Relaxed surfaces of YLiSi (P4/nmm)

Miller indices refer to the conventional cell with roughly a = 4.2 Å, c = 6.8 Å. A slab's termination, or an adsorbate's site, needn't be the most stable one. Unless it was free, the lattice is the bulk crystal's, which may come from another functional.

A (001) slab (4 Li, 4 Si and 4 Y atoms), relaxed in RPBE:
12
Lattice="4.1833 0 0 0 4.1833 0 0 0 27.0695" pbc="T T F"
Y 1.046 1.046 7.852
Si 3.137 3.137 8.301
Li 3.137 1.046 10.054
Li 1.046 3.137 10.054
Si 1.046 1.046 11.72
Y 3.137 3.137 12.365
Y 1.046 1.046 14.705
Si 3.137 3.137 15.349
Li 3.137 1.046 17.015
Li 1.046 3.137 17.015
Si 1.046 1.046 18.769
Y 3.137 3.137 19.217

A (001) slab with H added as an adsorbate (1 H, 16 Li, 16 Si and 16 Y atoms), relaxed in RPBE with the first 24 atoms held:
49
Lattice="8.3665 0 0 0 8.3665 0 0 0 27.0695" pbc="T T F"
Y 1.046 1.046 6.602
Y 5.229 1.046 6.602
Y 1.046 5.229 6.602
Y 5.229 5.229 6.602
Si 3.137 3.137 7.051
Si 7.321 3.137 7.051
Si 3.137 7.321 7.051
Si 7.321 7.321 7.051
Li 3.137 1.046 8.804
Li 7.321 1.046 8.804
Li 1.046 3.137 8.804
Li 5.229 3.137 8.804
Li 3.137 5.229 8.804
Li 7.321 5.229 8.804
Li 1.046 7.321 8.804
Li 5.229 7.321 8.804
Si 1.046 1.046 10.47
Si 5.229 1.046 10.47
Si 1.046 5.229 10.47
Si 5.229 5.229 10.47
Y 3.137 3.137 11.115
Y 7.321 3.137 11.115
Y 3.137 7.321 11.115
Y 7.321 7.321 11.115
Y 1.05 1.046 13.508
Y 5.225 1.046 13.508
Y 1.057 5.229 13.457
Y 5.218 5.229 13.457
Si 3.137 3.154 14.051
Si 7.321 3.162 14.121
Si 3.137 7.304 14.051
Si 7.321 7.297 14.121
Li 7.321 1.046 15.72
Li 3.137 1.046 15.785
Li 1.139 3.197 15.819
Li 5.135 3.197 15.819
Li 7.321 5.229 15.793
Li 1.139 7.261 15.819
Li 5.135 7.261 15.819
Li 3.137 5.229 15.95
Si 0.996 1.046 17.365
Si 5.279 1.046 17.365
Si 1.074 5.229 17.673
Si 5.201 5.229 17.673
Y 7.321 3.138 17.938
Y 7.321 7.32 17.938
Y 3.137 2.866 18.334
Y 3.137 7.592 18.334
H 3.137 1.046 19.623

A (001) slab with H added as an adsorbate (1 H, 16 Li, 16 Si and 16 Y atoms), relaxed in RPBE with the first 24 atoms held:
49
Lattice="8.3665 0 0 0 8.3665 0 0 0 27.0695" pbc="T T F"
Y 1.046 1.046 6.602
Y 5.229 1.046 6.602
Y 1.046 5.229 6.602
Y 5.229 5.229 6.602
Si 3.137 3.137 7.051
Si 7.321 3.137 7.051
Si 3.137 7.321 7.051
Si 7.321 7.321 7.051
Li 3.137 1.046 8.804
Li 7.321 1.046 8.804
Li 1.046 3.137 8.804
Li 5.229 3.137 8.804
Li 3.137 5.229 8.804
Li 7.321 5.229 8.804
Li 1.046 7.321 8.804
Li 5.229 7.321 8.804
Si 1.046 1.046 10.47
Si 5.229 1.046 10.47
Si 1.046 5.229 10.47
Si 5.229 5.229 10.47
Y 3.137 3.137 11.115
Y 7.321 3.137 11.115
Y 3.137 7.321 11.115
Y 7.321 7.321 11.115
Y 1.052 1.052 13.487
Y 5.223 1.052 13.487
Y 1.052 5.223 13.487
Y 5.223 5.223 13.487
Si 3.137 3.137 14.029
Si 7.321 3.137 14.114
Si 3.137 7.321 14.114
Si 7.321 7.321 14.082
Li 7.321 1.045 15.784
Li 3.137 1.119 15.837
Li 1.119 3.137 15.837
Li 5.155 3.137 15.837
Li 3.137 5.155 15.837
Li 7.321 5.23 15.784
Li 1.045 7.321 15.784
Li 5.23 7.321 15.784
Si 1.03 1.03 17.515
Si 5.245 1.03 17.515
Si 1.03 5.245 17.515
Si 5.245 5.245 17.515
Y 7.321 3.137 18.017
Y 3.137 7.321 18.017
Y 7.321 7.321 18.029
Y 3.137 3.137 18.403
H 3.137 3.137 20.408

A (001) slab with CO added as an adsorbate (1 C, 16 Li, 1 O, 16 Si and 16 Y atoms), relaxed in RPBE with the first 24 atoms held:
50
Lattice="8.3665 0 0 0 8.3665 0 0 0 27.0695" pbc="T T F"
Y 1.046 1.046 6.602
Y 5.229 1.046 6.602
Y 1.046 5.229 6.602
Y 5.229 5.229 6.602
Si 3.137 3.137 7.051
Si 7.321 3.137 7.051
Si 3.137 7.321 7.051
Si 7.321 7.321 7.051
Li 3.137 1.046 8.804
Li 7.321 1.046 8.804
Li 1.046 3.137 8.804
Li 5.229 3.137 8.804
Li 3.137 5.229 8.804
Li 7.321 5.229 8.804
Li 1.046 7.321 8.804
Li 5.229 7.321 8.804
Si 1.046 1.046 10.47
Si 5.229 1.046 10.47
Si 1.046 5.229 10.47
Si 5.229 5.229 10.47
Y 3.137 3.137 11.115
Y 7.321 3.137 11.115
Y 3.137 7.321 11.115
Y 7.321 7.321 11.115
Y 1.042 5.226 13.444
Y 5.227 1.041 13.471
Y 5.233 5.231 13.496
Y 1.045 1.048 13.604
Si 7.302 3.159 14.046
Si 3.153 7.292 14.042
Si 3.149 3.164 14.135
Si 7.295 7.299 14.064
Li 3.268 0.976 15.777
Li 7.183 1.018 15.809
Li 0.963 3.329 15.816
Li 1.016 7.173 15.804
Li 5.307 3.187 15.91
Li 3.173 5.326 15.947
Li 7.279 5.262 16.003
Li 5.233 7.259 15.988
Si 1.061 1.097 17.006
Si 5.193 1.034 17.601
Si 1.019 5.231 17.728
Si 5.251 5.204 17.813
Y 3.104 3.098 18.074
Y 7.456 2.837 18.396
Y 2.818 7.603 18.396
Y 7.5 7.562 18.439
C 1.073 0.66 19.014
O 8.256 1.091 19.638

A (001) slab with CO added as an adsorbate (1 C, 16 Li, 1 O, 16 Si and 16 Y atoms), relaxed in RPBE with the first 24 atoms held:
50
Lattice="8.3665 0 0 0 8.3665 0 0 0 27.0695" pbc="T T F"
Y 1.046 1.046 6.602
Y 5.229 1.046 6.602
Y 1.046 5.229 6.602
Y 5.229 5.229 6.602
Si 3.137 3.137 7.051
Si 7.321 3.137 7.051
Si 3.137 7.321 7.051
Si 7.321 7.321 7.051
Li 3.137 1.046 8.804
Li 7.321 1.046 8.804
Li 1.046 3.137 8.804
Li 5.229 3.137 8.804
Li 3.137 5.229 8.804
Li 7.321 5.229 8.804
Li 1.046 7.321 8.804
Li 5.229 7.321 8.804
Si 1.046 1.046 10.47
Si 5.229 1.046 10.47
Si 1.046 5.229 10.47
Si 5.229 5.229 10.47
Y 3.137 3.137 11.115
Y 7.321 3.137 11.115
Y 3.137 7.321 11.115
Y 7.321 7.321 11.115
Y 1.05 1.047 13.464
Y 5.225 1.047 13.464
Y 1.053 5.231 13.468
Y 5.222 5.231 13.468
Si 3.137 3.131 14.07
Si 7.321 3.136 14.122
Si 3.137 7.333 14.057
Si 7.321 7.325 14.136
Li 3.137 1.048 15.845
Li 7.321 1.054 15.789
Li 1.099 3.132 15.807
Li 5.176 3.132 15.807
Li 3.137 5.24 15.799
Li 7.321 5.227 15.759
Li 1.113 7.333 15.81
Li 5.162 7.333 15.81
Si 1.03 5.235 17.506
Si 5.245 5.235 17.506
Si 1.039 1.046 17.574
Si 5.236 1.046 17.574
Y 7.321 3.129 17.995
Y 7.321 7.334 17.974
Y 3.137 3.186 18.184
Y 3.137 7.307 18.216
C 3.137 5.057 19.626
O 3.137 6.073 20.295

A (001) slab with CO added as an adsorbate (1 C, 16 Li, 1 O, 16 Si and 16 Y atoms), relaxed in RPBE with the first 24 atoms held:
50
Lattice="8.3665 0 0 0 8.3665 0 0 0 27.0695" pbc="T T F"
Y 1.046 1.046 6.602
Y 5.229 1.046 6.602
Y 1.046 5.229 6.602
Y 5.229 5.229 6.602
Si 3.137 3.137 7.051
Si 7.321 3.137 7.051
Si 3.137 7.321 7.051
Si 7.321 7.321 7.051
Li 3.137 1.046 8.804
Li 7.321 1.046 8.804
Li 1.046 3.137 8.804
Li 5.229 3.137 8.804
Li 3.137 5.229 8.804
Li 7.321 5.229 8.804
Li 1.046 7.321 8.804
Li 5.229 7.321 8.804
Si 1.046 1.046 10.47
Si 5.229 1.046 10.47
Si 1.046 5.229 10.47
Si 5.229 5.229 10.47
Y 3.137 3.137 11.115
Y 7.321 3.137 11.115
Y 3.137 7.321 11.115
Y 7.321 7.321 11.115
Y 1.042 5.229 13.429
Y 5.231 1.046 13.468
Y 5.234 5.229 13.506
Y 1.043 1.046 13.626
Si 3.154 3.167 14.08
Si 7.297 3.164 14.055
Si 3.154 7.291 14.08
Si 7.297 7.294 14.055
Li 3.296 1.046 15.804
Li 7.168 1.046 15.832
Li 1.001 3.343 15.817
Li 1.001 7.115 15.817
Li 5.262 3.203 15.999
Li 3.183 5.229 15.997
Li 5.262 7.256 15.999
Li 7.273 5.229 16.053
Si 1.049 1.046 16.963
Si 5.217 1.046 17.676
Si 1.038 5.229 17.806
Si 5.226 5.229 17.886
Y 2.93 2.924 18.33
Y 2.93 7.534 18.33
Y 7.567 2.821 18.483
Y 7.567 7.637 18.483
C 1.234 1.046 18.962
O 8.303 1.046 19.662

A (001) slab (16 Li, 16 Si and 16 Y atoms), relaxed in RPBE with the first 24 atoms held:
48
Lattice="8.3665 0 0 0 8.3665 0 0 0 27.0695" pbc="T T F"
Y 1.046 1.046 6.602
Y 5.229 1.046 6.602
Y 1.046 5.229 6.602
Y 5.229 5.229 6.602
Si 3.137 3.137 7.051
Si 7.321 3.137 7.051
Si 3.137 7.321 7.051
Si 7.321 7.321 7.051
Li 3.137 1.046 8.804
Li 7.321 1.046 8.804
Li 1.046 3.137 8.804
Li 5.229 3.137 8.804
Li 3.137 5.229 8.804
Li 7.321 5.229 8.804
Li 1.046 7.321 8.804
Li 5.229 7.321 8.804
Si 1.046 1.046 10.47
Si 5.229 1.046 10.47
Si 1.046 5.229 10.47
Si 5.229 5.229 10.47
Y 3.137 3.137 11.115
Y 7.321 3.137 11.115
Y 3.137 7.321 11.115
Y 7.321 7.321 11.115
Y 1.047 1.046 13.448
Y 5.23 1.046 13.447
Y 1.046 5.229 13.448
Y 5.23 5.229 13.447
Si 3.139 3.138 14.113
Si 7.322 3.136 14.099
Si 3.138 7.32 14.097
Si 7.321 7.319 14.11
Li 3.141 1.041 15.766
Li 7.319 1.051 15.765
Li 1.042 3.138 15.766
Li 5.235 3.138 15.767
Li 3.141 5.233 15.767
Li 7.319 5.222 15.767
Li 1.053 7.317 15.765
Li 5.224 7.316 15.767
Si 1.048 1.044 17.522
Si 5.231 1.044 17.515
Si 1.048 5.228 17.514
Si 5.23 5.228 17.518
Y 3.14 3.137 17.959
Y 7.321 3.137 17.978
Y 3.141 7.318 17.978
Y 7.322 7.318 17.957
